Relaxed crystal structures

EuIr2 (Fd-3m), relaxed in r2SCAN:
{"group": "Fd-3m", "origin": 2, "cell": {"a": 7.616}, "sites": [["Eu", "8a", 0.125, 0.125, 0.125], ["Ir", "16d", 0.5, 0.5, 0.5]]}

EuPt2 (Fd-3m), relaxed in r2SCAN:
{"group": "Fd-3m", "origin": 2, "cell": {"a": 7.745}, "sites": [["Eu", "8a", 0.125, 0.125, 0.125], ["Pt", "16d", 0.5, 0.5, 0.5]]}

EuRh2 (Fd-3m), relaxed in r2SCAN:
{"group": "Fd-3m", "origin": 2, "cell": {"a": 7.592}, "sites": [["Eu", "8a", 0.125, 0.125, 0.125], ["Rh", "16d", 0.5, 0.5, 0.5]]}

EuOs2 (Fd-3m), relaxed in r2SCAN:
{"group": "Fd-3m", "origin": 2, "cell": {"a": 7.622}, "sites": [["Eu", "8a", 0.125, 0.125, 0.125], ["Os", "16d", 0.5, 0.5, 0.5]]}

EuRe2 (Fd-3m), relaxed in r2SCAN:
{"group": "Fd-3m", "origin": 2, "cell": {"a": 7.699}, "sites": [["Eu", "8a", 0.125, 0.125, 0.125], ["Re", "16d", 0.5, 0.5, 0.5]]}

EuIr2B (Fd-3m), relaxed in r2SCAN:
{"group": "Fd-3m", "origin": 2, "cell": {"a": 10.237}, "sites": [["Eu", "16c", 0, 0, 0], ["B", "16d", 0.5, 0.5, 0.5], ["Ir", "32e", 0.283, 0.283, 0.283]]}

ScIr2B (Fd-3m), no spin, relaxed in r2SCAN:
{"group": "Fd-3m", "origin": 2, "cell": {"a": 9.836}, "sites": [["Sc", "16c", 0, 0, 0], ["B", "16d", 0.5, 0.5, 0.5], ["Ir", "32e", 0.2773, 0.2773, 0.2773]]}

EuIr3B (Fd-3m), relaxed in r2SCAN:
{"group": "Fd-3m", "origin": 2, "cell": {"a": 11.173}, "sites": [["Eu", "16d", 0.5, 0.5, 0.5], ["B", "16c", 0, 0, 0], ["Ir", "48f", 0.3095, 0.125, 0.125]]}

EuNi2 (Fd-3m), relaxed in r2SCAN:
{"group": "Fd-3m", "origin": 2, "cell": {"a": 7.216}, "sites": [["Eu", "8a", 0.125, 0.125, 0.125], ["Ni", "16d", 0.5, 0.5, 0.5]]}
